Relaxed point defects in Ga3AlO6 (P-1)

Each is one defect in a periodic cell, named by the atoms that it adds and removes. Nearby atoms may have rearranged, and its site needn't be the most stable one. Unless it was free, the lattice is the bulk crystal's, which may come from another functional.

Ge in place of one Ga atom (Al10Ga29GeO60, atomic moments summing to 0.8 μB), loosely relaxed in HSE06:
100
Lattice="4.5004 7.4543 5.6025 7.4972 -4.6652 5.5853 9.0047 -1.3901 -5.5928" pbc="T T T"
O 7.493 -1.05 -4.267
O 12.066 -2.555 -2.164
O 8.972 -2.483 -2.16
Ga 6.046 0.654 -1.652
Ga 9.041 0.728 -1.656
Ge 12.141 0.783 -1.691
O 4.51 -0.305 -1.388
O 10.623 -0.227 -1.416
O 13.514 -0.42 -1.328
O 7.562 -0.325 -1.314
Ga 10.529 -2.179 -1.055
Al 7.526 -2.17 -0.997
Al 13.511 -2.239 -1.005
Ga 11.995 3.882 -1.025
O 13.535 -4.032 -0.358
O 5.964 1.999 -0.358
O 9.038 2.05 -0.345
O 11.922 2.052 -0.234
O 6.05 -2.003 0.344
O 12.039 -2.011 0.345
O 14.964 -2.058 0.36
O 8.987 -2.028 0.351
O 10.44 4.038 0.381
O 13.547 4.065 0.363
Al 14.994 -3.879 1.003
Al 4.501 2.166 0.952
Al 10.481 2.206 1.044
Ga 12 -3.869 1.059
Ga 7.5 2.193 1.059
Ga 13.498 2.214 1.097
O 4.491 0.33 1.313
O 10.481 0.35 1.325
O 1.508 0.285 1.376
O 7.503 0.302 1.393
O 13.51 0.309 1.376
Ga 11.981 -0.656 1.638
Ga 15.014 -0.706 1.647
Ga 3.015 -0.715 1.652
Ga 5.983 -0.676 1.655
Ga 9.012 -0.7 1.658
Ga 10.514 5.369 1.673
Ga 13.487 5.398 1.664
O 10.436 -3.538 2.145
O 16.447 -3.544 2.145
O 3.03 2.471 2.076
O 5.923 2.52 2.14
O 13.561 -3.543 2.167
O 9.046 2.531 2.19
O 15.065 2.529 2.182
O 11.933 2.552 2.205
O 5.941 -1.171 3.415
O 9.051 -1.122 3.435
O 11.94 -1.116 3.408
O 15.064 -1.13 3.431
O 17.946 -1.13 3.428
O 7.442 4.929 3.43
O 4.554 4.95 3.453
O 10.58 4.953 3.454
Ga 7.521 -4.007 3.926
Ga 10.495 -3.975 3.917
Ga 5.948 2.117 3.932
Ga 17.984 2.093 3.936
Ga 8.995 2.055 3.956
Ga 11.977 2.098 3.971
Ga 15.016 2.066 3.951
O 7.458 1.099 4.2
O 13.491 1.094 4.208
O 19.494 1.1 4.213
O 10.498 1.055 4.282
O 16.508 1.053 4.272
Ga 7.485 -0.793 4.53
Ga 13.495 -0.798 4.523
Ga 9.002 5.258 4.544
Al 10.503 -0.789 4.58
Al 16.504 -0.786 4.597
Al 6.008 5.267 4.603
O 7.455 -2.672 5.234
O 10.541 -2.624 5.187
O 6.035 3.439 5.247
O 12.049 3.451 5.246
O 8.965 3.398 5.254
O 14.962 3.4 5.253
O 11.96 -0.651 5.939
O 9.026 -0.61 5.925
O 15.032 -0.61 5.935
O 7.468 5.403 5.956
Ga 8.972 -2.498 6.588
Al 7.49 3.572 6.597
Al 13.499 3.579 6.593
Ga 10.508 3.587 6.655
O 7.487 1.727 6.912
O 13.485 1.733 6.912
O 10.507 1.691 6.982
O 16.499 1.698 6.987
Ga 8.982 0.716 7.244
Ga 12.014 0.681 7.248
Ga 14.978 0.721 7.244
O 8.938 3.909 7.749
O 12.067 3.919 7.764
O 13.516 2.443 9.865

Nb in place of one Ga atom (Al10Ga29NbO60, charge +2), loosely relaxed in r2SCAN:
100
Lattice="4.5004 7.4543 5.6025 7.4972 -4.6652 5.5853 9.0047 -1.3901 -5.5928" pbc="T T T"
O 7.501 -1.036 -4.279
O 8.937 -2.52 -2.175
O 12.062 -2.524 -2.16
Ga 5.985 0.677 -1.674
O 10.494 -0.295 -1.523
Ga 12.065 0.636 -1.496
Ga 8.946 0.684 -1.506
O 4.468 -0.296 -1.386
O 7.477 -0.351 -1.337
O 13.56 -0.363 -1.323
Ga 10.491 -2.203 -1.059
Ga 11.997 3.873 -1.059
Al 7.491 -2.188 -1.013
Al 13.511 -2.195 -1.019
O 13.529 -4.009 -0.38
O 5.978 1.997 -0.344
O 11.965 2.016 -0.309
O 9.056 2.063 -0.321
O 6.031 -1.987 0.317
O 8.971 -2.021 0.329
O 12.037 -1.989 0.313
O 10.476 4.022 0.345
O 13.539 4.046 0.321
O 14.994 -2.072 0.351
Ga 11.969 -3.856 1.035
Al 14.901 -3.889 0.956
Al 4.595 2.169 0.975
Al 10.513 2.205 1.035
Ga 7.54 2.214 1.089
Ga 13.52 2.192 1.075
O 10.5 0.338 1.288
O 4.484 0.353 1.329
O 1.512 0.238 1.358
O 7.534 0.313 1.387
O 13.508 0.295 1.378
Ga 3.074 -0.798 1.648
Ga 6.005 -0.66 1.63
Ga 15.015 -0.713 1.647
Ga 10.505 5.363 1.645
Ga 9.029 -0.72 1.672
Ga 11.987 -0.688 1.666
Ga 13.433 5.307 1.656
O 10.416 -3.485 2.139
O 13.535 -3.514 2.145
O 16.385 -3.551 2.202
O 7.562 -3.478 2.156
O 3.12 2.497 2.235
O 5.962 2.53 2.159
O 9.091 2.549 2.189
O 11.955 2.553 2.168
O 15.069 2.569 2.171
O 5.932 -1.159 3.401
O 11.95 -1.174 3.431
O 15.087 -1.178 3.424
O 17.942 -1.178 3.399
O 4.547 4.9 3.429
O 7.425 4.914 3.407
O 10.562 4.927 3.426
O 9.075 -1.132 3.47
Ga 7.505 -4.004 3.903
Ga 10.458 -3.971 3.903
Ga 6.022 2.111 3.943
Ga 15.02 2.063 3.935
Ga 17.974 2.11 3.916
Ga 9.042 2.071 3.953
Ga 12.001 2.112 3.951
O 16.515 1.037 4.245
O 7.516 1.085 4.217
O 13.498 1.076 4.201
O 19.482 1.1 4.194
O 10.532 1.043 4.278
Ga 7.469 -0.794 4.492
Ga 13.524 -0.808 4.523
Ga 8.989 5.253 4.509
Al 10.542 -0.775 4.578
Al 16.516 -0.787 4.587
Al 5.999 5.256 4.57
O 6.029 3.44 5.239
O 14.957 3.4 5.249
O 12.041 3.458 5.24
O 7.486 -2.668 5.26
O 10.504 -2.631 5.254
O 8.961 3.404 5.253
O 15.041 -0.611 5.92
O 7.455 5.4 5.921
O 11.94 -0.68 5.962
O 9.056 -0.587 5.988
Al 7.482 3.589 6.576
Ga 10.502 3.626 6.641
Al 13.481 3.595 6.583
Nb 9.008 -2.474 6.788
O 7.464 1.759 6.902
O 13.484 1.758 6.91
O 10.526 1.734 6.967
O 16.501 1.714 6.965
Ga 12.021 0.697 7.236
Ga 14.979 0.731 7.224
Ga 8.983 0.834 7.268
O 8.921 3.954 7.733
O 13.491 2.437 9.867

Nb in place of one Ga atom (Al10Ga29NbO60, atomic moments summing to 1.8 μB), relaxed in r2SCAN:
100
Lattice="4.5004 7.4543 5.6025 7.4972 -4.6652 5.5853 9.0047 -1.3901 -5.5928" pbc="T T T"
O 7.474 -1.067 -4.269
O 10.496 -1.24 -4.162
O 12.074 -2.55 -2.143
Ga 6.012 0.665 -1.659
Ga 8.95 0.701 -1.622
Ga 12.036 0.669 -1.619
O 4.49 -0.324 -1.396
O 10.488 -0.299 -1.429
O 7.486 -0.37 -1.286
O 13.528 -0.352 -1.314
Ga 10.492 -2.192 -1.061
Ga 11.998 3.865 -1.059
Al 7.491 -2.195 -0.988
Al 13.509 -2.184 -0.999
O 13.52 -4.012 -0.353
O 6.003 2 -0.344
O 9.049 2.048 -0.339
O 11.958 2.005 -0.331
O 6.032 -2.011 0.337
O 8.966 -2.044 0.35
O 12.031 -1.991 0.324
O 14.951 -2.04 0.342
O 10.464 4.013 0.346
O 13.528 4.043 0.326
Ga 11.976 -3.863 1.039
Al 14.934 -3.879 1.006
Al 4.569 2.182 0.979
Al 10.503 2.191 1.005
Ga 13.512 2.193 1.049
Ga 7.542 2.196 1.059
O 4.488 0.337 1.317
O 10.492 0.348 1.311
O 7.53 0.301 1.402
O 13.522 0.313 1.381
Ga 5.996 -0.667 1.638
Ga 11.995 -0.661 1.636
Ga 3.05 -0.782 1.66
Ga 9.031 -0.725 1.664
Ga 15.019 -0.721 1.654
Ga 10.497 5.338 1.664
Ga 13.431 5.315 1.688
O 10.422 -3.507 2.142
O 5.984 2.535 2.144
O 11.948 2.557 2.147
O 7.56 -3.504 2.166
O 13.506 -3.519 2.161
O 16.252 -3.494 2.222
O 9.086 2.548 2.178
O 3.223 2.571 2.221
O 15.068 2.563 2.162
O 9.072 -1.162 3.449
O 5.925 -1.146 3.408
O 11.964 -1.116 3.403
O 15.071 -1.123 3.44
O 17.939 -1.149 3.407
O 4.569 4.933 3.443
O 7.427 4.915 3.42
O 10.56 4.895 3.446
O 13.415 4.888 3.461
Ga 7.504 -3.995 3.929
Ga 10.499 -3.948 3.919
Ga 5.986 2.11 3.928
Ga 9.026 2.055 3.943
Ga 11.999 2.127 3.931
Ga 15.028 2.074 3.931
Ga 17.985 2.117 3.938
O 7.489 1.091 4.192
O 10.537 1.057 4.245
O 13.501 1.107 4.199
O 19.485 1.09 4.193
O 16.519 1.051 4.262
Ga 7.475 -0.793 4.512
Ga 13.512 -0.786 4.533
Ga 8.991 5.241 4.528
Al 10.545 -0.771 4.569
Al 16.513 -0.787 4.585
Al 6.006 5.275 4.593
O 7.365 -2.658 5.241
O 10.683 -2.597 5.19
O 6.033 3.441 5.234
O 8.959 3.384 5.256
O 12.034 3.441 5.257
O 14.96 3.398 5.256
O 11.996 -0.633 5.933
O 15.052 -0.603 5.924
O 9.062 -0.515 5.874
O 7.472 5.385 5.928
Al 7.487 3.574 6.582
Al 13.486 3.586 6.596
Nb 9.033 -2.49 6.67
Ga 10.501 3.597 6.655
O 7.472 1.75 6.913
O 13.487 1.755 6.92
O 10.52 1.712 6.982
O 16.498 1.698 6.979
Ga 12.022 0.687 7.244
Ga 14.972 0.722 7.236
Ga 8.981 0.764 7.239
O 8.926 3.936 7.745
O 13.515 2.464 9.881

Nb in place of one Ga atom (Al10Ga29NbO60, charge +1, atomic moments summing to 0.9 μB), loosely relaxed in r2SCAN:
100
Lattice="4.5004 7.4543 5.6025 7.4972 -4.6652 5.5853 9.0047 -1.3901 -5.5928" pbc="T T T"
O 7.487 -1.056 -4.273
O 8.937 -2.533 -2.165
O 12.063 -2.534 -2.15
Ga 6.004 0.671 -1.659
Ga 8.955 0.706 -1.579
Ga 12.05 0.664 -1.58
O 10.492 -0.294 -1.459
O 4.483 -0.309 -1.393
O 7.491 -0.355 -1.314
O 13.54 -0.355 -1.311
Ga 10.494 -2.187 -1.051
Ga 11.996 3.867 -1.057
Al 7.497 -2.187 -1.005
Al 13.506 -2.185 -1.004
O 13.514 -4.009 -0.366
O 5.995 2 -0.337
O 11.963 2.012 -0.32
O 9.052 2.058 -0.33
O 14.965 -2.051 0.349
O 6.034 -1.999 0.322
O 8.967 -2.035 0.342
O 12.033 -1.991 0.325
O 10.47 4.017 0.347
O 13.539 4.046 0.324
Ga 11.976 -3.859 1.04
Al 14.915 -3.885 0.98
Al 4.576 2.176 0.988
Al 10.507 2.195 1.018
Ga 7.539 2.201 1.074
Ga 13.515 2.191 1.061
O 4.495 0.337 1.322
O 10.495 0.343 1.311
O 1.512 0.202 1.374
O 7.535 0.304 1.401
O 13.517 0.306 1.385
Ga 6.004 -0.669 1.633
Ga 3.075 -0.793 1.659
Ga 9.032 -0.725 1.673
Ga 11.993 -0.67 1.651
Ga 15.016 -0.714 1.652
Ga 10.501 5.349 1.655
Ga 13.434 5.311 1.666
O 10.42 -3.494 2.141
O 7.559 -3.494 2.156
O 13.526 -3.518 2.158
O 16.322 -3.538 2.199
O 3.18 2.518 2.222
O 5.974 2.531 2.158
O 9.088 2.547 2.183
O 11.951 2.552 2.158
O 15.069 2.563 2.166
O 5.919 -1.153 3.402
O 15.079 -1.153 3.433
O 17.938 -1.165 3.406
O 11.96 -1.147 3.416
O 4.559 4.922 3.437
O 7.427 4.922 3.415
O 10.564 4.914 3.436
O 9.072 -1.155 3.47
Ga 7.497 -4.002 3.91
Ga 10.486 -3.956 3.911
Ga 5.999 2.105 3.941
Ga 9.03 2.064 3.947
Ga 11.996 2.115 3.941
Ga 15.021 2.072 3.935
Ga 17.976 2.115 3.93
O 7.502 1.085 4.211
O 13.499 1.091 4.202
O 19.478 1.09 4.189
O 10.528 1.046 4.266
O 16.514 1.045 4.254
Ga 7.458 -0.797 4.497
Ga 13.518 -0.798 4.533
Ga 8.992 5.25 4.518
Al 10.552 -0.778 4.573
Al 16.513 -0.786 4.59
Al 6.004 5.27 4.58
O 7.372 -2.667 5.242
O 10.624 -2.616 5.231
O 6.032 3.443 5.236
O 12.039 3.45 5.243
O 8.959 3.397 5.253
O 14.958 3.404 5.252
O 11.974 -0.651 5.948
O 9.053 -0.566 5.942
O 15.047 -0.608 5.925
O 7.462 5.396 5.927
Al 7.484 3.582 6.579
Ga 10.5 3.611 6.644
Al 13.484 3.59 6.587
Nb 9.002 -2.498 6.686
O 7.471 1.752 6.905
O 13.488 1.759 6.916
O 10.522 1.72 6.967
O 16.501 1.706 6.971
Ga 12.024 0.696 7.239
Ga 14.977 0.728 7.231
Ga 8.983 0.801 7.261
O 8.923 3.944 7.738
O 13.503 2.46 9.875

Nb in place of one Ga atom (Al10Ga29NbO60, charge +2), loosely relaxed in HSE06:
100
Lattice="4.5004 7.4543 5.6025 7.4972 -4.6652 5.5853 9.0047 -1.3901 -5.5928" pbc="T T T"
O 7.504 -1.039 -4.278
O 8.942 -2.508 -2.177
O 12.057 -2.51 -2.162
Ga 5.992 0.672 -1.673
O 10.495 -0.294 -1.495
Ga 12.054 0.636 -1.502
Ga 8.959 0.684 -1.516
O 4.474 -0.291 -1.384
O 13.55 -0.352 -1.324
O 7.488 -0.34 -1.336
Ga 10.49 -2.205 -1.056
Ga 11.998 3.876 -1.055
Al 7.494 -2.185 -1.012
Al 13.507 -2.192 -1.018
O 13.536 -4.011 -0.386
O 5.968 1.997 -0.353
O 11.966 2.015 -0.315
O 9.054 2.059 -0.328
O 6.034 -1.989 0.324
O 8.972 -2.023 0.339
O 12.038 -1.994 0.322
O 13.54 4.05 0.334
O 14.996 -2.068 0.354
O 10.476 4.023 0.356
Ga 11.97 -3.861 1.039
Al 14.904 -3.889 0.953
Al 4.592 2.168 0.971
Al 10.514 2.2 1.037
Ga 7.539 2.208 1.089
Ga 13.521 2.19 1.079
O 4.48 0.348 1.326
O 10.5 0.332 1.296
O 1.512 0.258 1.363
O 7.531 0.307 1.387
O 13.51 0.292 1.379
Ga 3.067 -0.789 1.65
Ga 6.001 -0.657 1.625
Ga 15.015 -0.709 1.647
Ga 10.505 5.369 1.647
Ga 9.029 -0.715 1.671
Ga 11.989 -0.681 1.66
Ga 13.439 5.319 1.657
O 10.42 -3.506 2.141
O 13.538 -3.531 2.146
O 16.42 -3.558 2.187
O 7.557 -3.497 2.157
O 3.085 2.483 2.223
O 5.96 2.517 2.159
O 9.085 2.533 2.191
O 11.959 2.537 2.171
O 15.066 2.55 2.174
O 11.951 -1.156 3.426
O 15.085 -1.164 3.422
O 17.948 -1.158 3.403
O 5.931 -1.142 3.396
O 4.543 4.915 3.43
O 7.431 4.933 3.408
O 10.562 4.945 3.426
O 9.068 -1.117 3.468
Ga 7.505 -4.014 3.9
Ga 10.464 -3.982 3.899
Ga 6.013 2.109 3.943
Ga 15.021 2.057 3.938
Ga 17.977 2.104 3.918
Ga 9.038 2.066 3.956
Ga 12.004 2.105 3.951
O 7.509 1.092 4.213
O 13.5 1.078 4.203
O 19.485 1.105 4.201
O 16.516 1.045 4.252
O 10.53 1.052 4.281
Ga 7.463 -0.783 4.48
Ga 13.526 -0.806 4.518
Ga 8.991 5.256 4.508
Al 10.542 -0.768 4.572
Al 16.516 -0.784 4.589
Al 5.999 5.258 4.572
O 10.489 -2.634 5.246
O 6.029 3.439 5.233
O 8.961 3.406 5.244
O 14.96 3.398 5.244
O 12.043 3.455 5.232
O 7.5 -2.668 5.252
O 15.039 -0.614 5.929
O 7.456 5.402 5.931
O 11.938 -0.679 5.966
O 9.056 -0.595 6.001
Al 7.483 3.584 6.578
Ga 10.502 3.621 6.64
Al 13.481 3.588 6.583
Nb 9.008 -2.47 6.762
O 7.467 1.748 6.899
O 13.481 1.747 6.909
O 10.524 1.728 6.968
O 16.499 1.708 6.964
Ga 12.016 0.697 7.237
Ga 14.975 0.734 7.225
Ga 8.985 0.837 7.273
O 8.927 3.931 7.736
O 13.493 2.446 9.872

Nb in place of one Ga atom (Al10Ga29NbO60, charge +1, atomic moments summing to 0.9 μB), relaxed in HSE06:
100
Lattice="4.5004 7.4543 5.6025 7.4972 -4.6652 5.5853 9.0047 -1.3901 -5.5928" pbc="T T T"
O 7.49 -1.061 -4.274
O 10.516 -1.169 -4.21
O 8.939 -2.52 -2.166
O 12.06 -2.519 -2.151
Ga 6.007 0.667 -1.658
Ga 8.963 0.704 -1.591
Ga 12.044 0.663 -1.589
O 4.486 -0.303 -1.389
O 10.493 -0.291 -1.447
O 7.496 -0.345 -1.314
O 13.535 -0.344 -1.311
Ga 10.492 -2.187 -1.051
Ga 11.996 3.87 -1.056
Al 7.497 -2.183 -1.004
Al 13.505 -2.181 -1.004
O 13.521 -4.01 -0.37
O 5.986 1.999 -0.345
O 11.965 2.01 -0.329
O 9.049 2.052 -0.339
O 6.035 -2.001 0.332
O 12.033 -1.993 0.332
O 13.54 4.05 0.336
O 8.968 -2.034 0.351
O 14.968 -2.047 0.352
O 10.47 4.019 0.356
Ga 11.976 -3.864 1.041
Al 14.922 -3.884 0.982
Al 4.571 2.174 0.989
Al 10.507 2.191 1.017
Ga 7.537 2.196 1.071
Ga 13.516 2.189 1.062
O 4.49 0.33 1.32
O 10.495 0.336 1.314
O 7.531 0.298 1.401
O 13.516 0.303 1.385
Ga 6.001 -0.665 1.631
Ga 11.993 -0.668 1.647
Ga 3.067 -0.785 1.662
Ga 9.03 -0.72 1.672
Ga 15.015 -0.709 1.652
Ga 13.439 5.321 1.669
Ga 10.501 5.356 1.654
O 10.423 -3.514 2.143
O 7.554 -3.511 2.159
O 13.526 -3.535 2.159
O 16.351 -3.549 2.187
O 3.153 2.504 2.211
O 5.975 2.517 2.158
O 9.082 2.531 2.184
O 11.954 2.538 2.16
O 15.066 2.548 2.17
O 5.923 -1.137 3.401
O 11.961 -1.132 3.413
O 15.076 -1.141 3.43
O 17.943 -1.147 3.407
O 4.556 4.938 3.436
O 7.431 4.941 3.416
O 10.561 4.931 3.434
O 9.068 -1.14 3.467
Ga 7.497 -4.007 3.909
Ga 10.487 -3.966 3.908
Ga 5.999 2.101 3.939
Ga 9.03 2.06 3.948
Ga 12 2.109 3.941
Ga 15.021 2.067 3.937
Ga 17.978 2.11 3.931
O 7.502 1.089 4.208
O 13.501 1.094 4.204
O 19.48 1.097 4.196
O 10.528 1.054 4.269
O 16.514 1.052 4.257
Ga 7.458 -0.789 4.49
Ga 13.52 -0.796 4.529
Ga 8.994 5.255 4.518
Al 10.553 -0.773 4.57
Al 16.513 -0.784 4.59
Al 6.003 5.271 4.582
O 7.39 -2.666 5.238
O 10.607 -2.622 5.227
O 6.033 3.439 5.23
O 8.96 3.398 5.244
O 12.039 3.448 5.235
O 14.96 3.402 5.246
O 15.046 -0.608 5.932
O 7.462 5.398 5.937
O 9.056 -0.581 5.958
O 11.974 -0.65 5.952
Al 7.485 3.577 6.581
Ga 10.5 3.606 6.644
Al 13.484 3.586 6.587
Nb 9.002 -2.499 6.668
O 7.473 1.742 6.902
O 13.485 1.75 6.916
O 10.519 1.715 6.969
O 16.499 1.701 6.97
Ga 12.019 0.697 7.24
Ga 14.975 0.731 7.231
Ga 8.984 0.8 7.262
O 8.928 3.925 7.741
O 13.502 2.469 9.883

Nb in place of one Ga atom (Al10Ga29NbO60, atomic moments summing to 1.8 μB), loosely relaxed in HSE06:
100
Lattice="4.5004 7.4543 5.6025 7.4972 -4.6652 5.5853 9.0047 -1.3901 -5.5928" pbc="T T T"
O 7.478 -1.075 -4.266
O 10.496 -1.231 -4.157
O 12.073 -2.537 -2.144
Ga 6.014 0.66 -1.657
Ga 8.952 0.698 -1.627
Ga 12.036 0.665 -1.621
O 4.495 -0.319 -1.392
O 10.489 -0.293 -1.426
O 7.489 -0.363 -1.288
O 13.528 -0.344 -1.312
Ga 10.493 -2.188 -1.065
Ga 11.999 3.87 -1.058
Al 7.492 -2.192 -0.988
Al 13.51 -2.181 -0.999
O 13.522 -4.014 -0.357
O 5.998 2 -0.351
O 9.046 2.046 -0.347
O 11.958 2.004 -0.34
O 6.033 -2.013 0.346
O 12.029 -1.994 0.332
O 14.95 -2.037 0.348
O 13.528 4.043 0.337
O 8.967 -2.045 0.357
O 10.464 4.016 0.354
Ga 11.977 -3.868 1.042
Al 14.941 -3.881 1.008
Al 4.562 2.177 0.979
Al 10.502 2.187 1.002
Ga 13.515 2.19 1.05
Ga 7.539 2.191 1.055
O 4.488 0.325 1.317
O 10.493 0.34 1.309
O 7.527 0.295 1.399
O 13.519 0.309 1.381
Ga 5.995 -0.667 1.639
Ga 11.994 -0.66 1.637
Ga 3.042 -0.774 1.662
Ga 9.028 -0.72 1.661
Ga 15.015 -0.716 1.654
Ga 10.497 5.345 1.663
Ga 13.44 5.322 1.688
O 10.425 -3.529 2.145
O 5.984 2.52 2.144
O 11.951 2.54 2.149
O 13.506 -3.537 2.163
O 16.268 -3.506 2.218
O 9.081 2.531 2.177
O 15.066 2.548 2.166
O 3.203 2.554 2.216
O 5.931 -1.134 3.408
O 9.07 -1.146 3.443
O 11.965 -1.1 3.403
O 15.067 -1.108 3.437
O 17.943 -1.128 3.407
O 4.567 4.948 3.441
O 7.431 4.931 3.42
O 10.556 4.91 3.443
O 13.418 4.901 3.458
Ga 7.506 -3.998 3.931
Ga 10.502 -3.958 3.92
Ga 5.987 2.102 3.924
Ga 9.026 2.054 3.943
Ga 12.001 2.121 3.933
Ga 15.028 2.072 3.934
Ga 17.988 2.112 3.941
O 7.492 1.095 4.191
O 10.534 1.066 4.248
O 13.503 1.113 4.202
O 19.488 1.097 4.2
O 16.519 1.06 4.264
Ga 7.478 -0.788 4.512
Ga 13.511 -0.784 4.53
Ga 8.99 5.247 4.53
Al 10.541 -0.769 4.571
Al 16.512 -0.783 4.586
Al 6.006 5.278 4.596
O 7.374 -2.656 5.234
O 10.677 -2.601 5.181
O 6.032 3.436 5.225
O 8.96 3.386 5.248
O 14.962 3.401 5.25
O 12.033 3.438 5.25
O 11.998 -0.631 5.94
O 15.049 -0.603 5.932
O 9.06 -0.513 5.884
O 7.474 5.387 5.938
Nb 9.036 -2.489 6.64
Al 7.487 3.571 6.582
Al 13.485 3.58 6.597
Ga 10.501 3.593 6.658
O 7.469 1.743 6.91
O 13.487 1.745 6.919
O 10.516 1.709 6.983
O 16.497 1.692 6.977
Ga 12.017 0.693 7.244
Ga 14.974 0.725 7.237
Ga 8.978 0.771 7.24
O 8.928 3.919 7.748
O 12.057 3.931 7.771
O 13.514 2.471 9.884

P in place of one Ga atom (Al10Ga29O60P, charge +2), loosely relaxed in r2SCAN:
100
Lattice="4.5004 7.4543 5.6025 7.4972 -4.6652 5.5853 9.0047 -1.3901 -5.5928" pbc="T T T"
O 7.495 -1.053 -4.293
O 10.514 -1.066 -4.18
O 8.987 -2.478 -2.176
O 12.059 -2.512 -2.15
Ga 6.045 0.652 -1.656
P 12.008 0.669 -1.68
Ga 9.003 0.762 -1.677
O 10.71 -0.162 -1.454
O 4.506 -0.301 -1.369
O 13.277 -0.192 -1.386
O 7.574 -0.333 -1.325
Ga 12.011 3.902 -1.097
Ga 10.52 -2.26 -1.042
Al 7.532 -2.178 -1.013
Al 13.472 -2.238 -0.98
O 11.978 1.823 -0.644
O 13.527 -4.024 -0.354
O 5.969 1.993 -0.338
O 9.064 2.034 -0.338
O 6.056 -1.988 0.319
O 9.015 -2.031 0.326
O 12.036 -1.996 0.332
O 14.926 -2.023 0.332
O 10.532 3.942 0.345
O 13.499 4.006 0.345
Al 14.969 -3.88 0.983
Al 4.538 2.166 0.968
Ga 12.003 -3.885 1.081
Ga 7.496 2.184 1.066
Al 10.425 2.167 1.063
Ga 13.594 2.195 1.139
O 10.483 0.332 1.278
O 13.52 0.297 1.333
O 4.468 0.368 1.344
O 7.51 0.3 1.399
Ga 3.012 -0.719 1.648
Ga 5.97 -0.664 1.636
Ga 10.537 5.323 1.641
Ga 13.487 5.387 1.633
Ga 9.011 -0.725 1.668
Ga 11.987 -0.666 1.669
Ga 15.032 -0.709 1.658
O 7.58 -3.487 2.145
O 16.438 -3.525 2.128
O 11.946 2.461 2.091
O 10.442 -3.513 2.174
O 13.567 -3.523 2.166
O 5.913 2.523 2.159
O 9.035 2.54 2.201
O 15.109 2.553 2.225
O 3.05 2.492 2.432
O 15.076 -1.163 3.437
O 11.923 -1.141 3.441
O 17.948 -1.145 3.413
O 5.875 -1.04 3.43
O 4.58 4.93 3.441
O 7.436 4.904 3.437
O 10.595 4.915 3.434
O 9.052 -1.126 3.463
Ga 7.521 -3.982 3.905
Ga 11.979 2.104 3.927
Ga 17.986 2.103 3.935
Ga 5.958 2.169 3.94
Ga 10.492 -3.954 3.959
Ga 15.032 2.026 3.988
Ga 8.987 2.068 3.976
O 7.431 1.119 4.235
O 13.482 1.072 4.187
O 16.536 1.023 4.293
O 10.498 1.058 4.269
Ga 7.46 -0.775 4.521
Ga 13.504 -0.814 4.532
Ga 9.01 5.256 4.527
Al 10.499 -0.772 4.614
Al 16.52 -0.805 4.585
Al 6.015 5.276 4.6
O 7.427 -2.642 5.222
O 12.066 3.45 5.221
O 10.522 -2.623 5.32
O 6.018 3.444 5.273
O 8.965 3.412 5.269
O 14.979 3.371 5.283
O 15.044 -0.629 5.932
O 11.933 -0.676 5.988
O 9.046 -0.62 5.962
O 7.448 5.407 5.957
Ga 8.929 -2.49 6.567
Al 7.52 3.593 6.616
Ga 10.517 3.609 6.641
Al 13.512 3.579 6.598
O 13.507 1.745 6.913
O 7.493 1.755 6.929
O 10.521 1.72 6.975
O 16.525 1.672 6.987
Ga 8.993 0.749 7.243
Ga 12.029 0.71 7.241
Ga 14.991 0.709 7.252
O 8.955 3.962 7.756
O 10.499 2.499 9.786
O 13.506 2.456 9.898
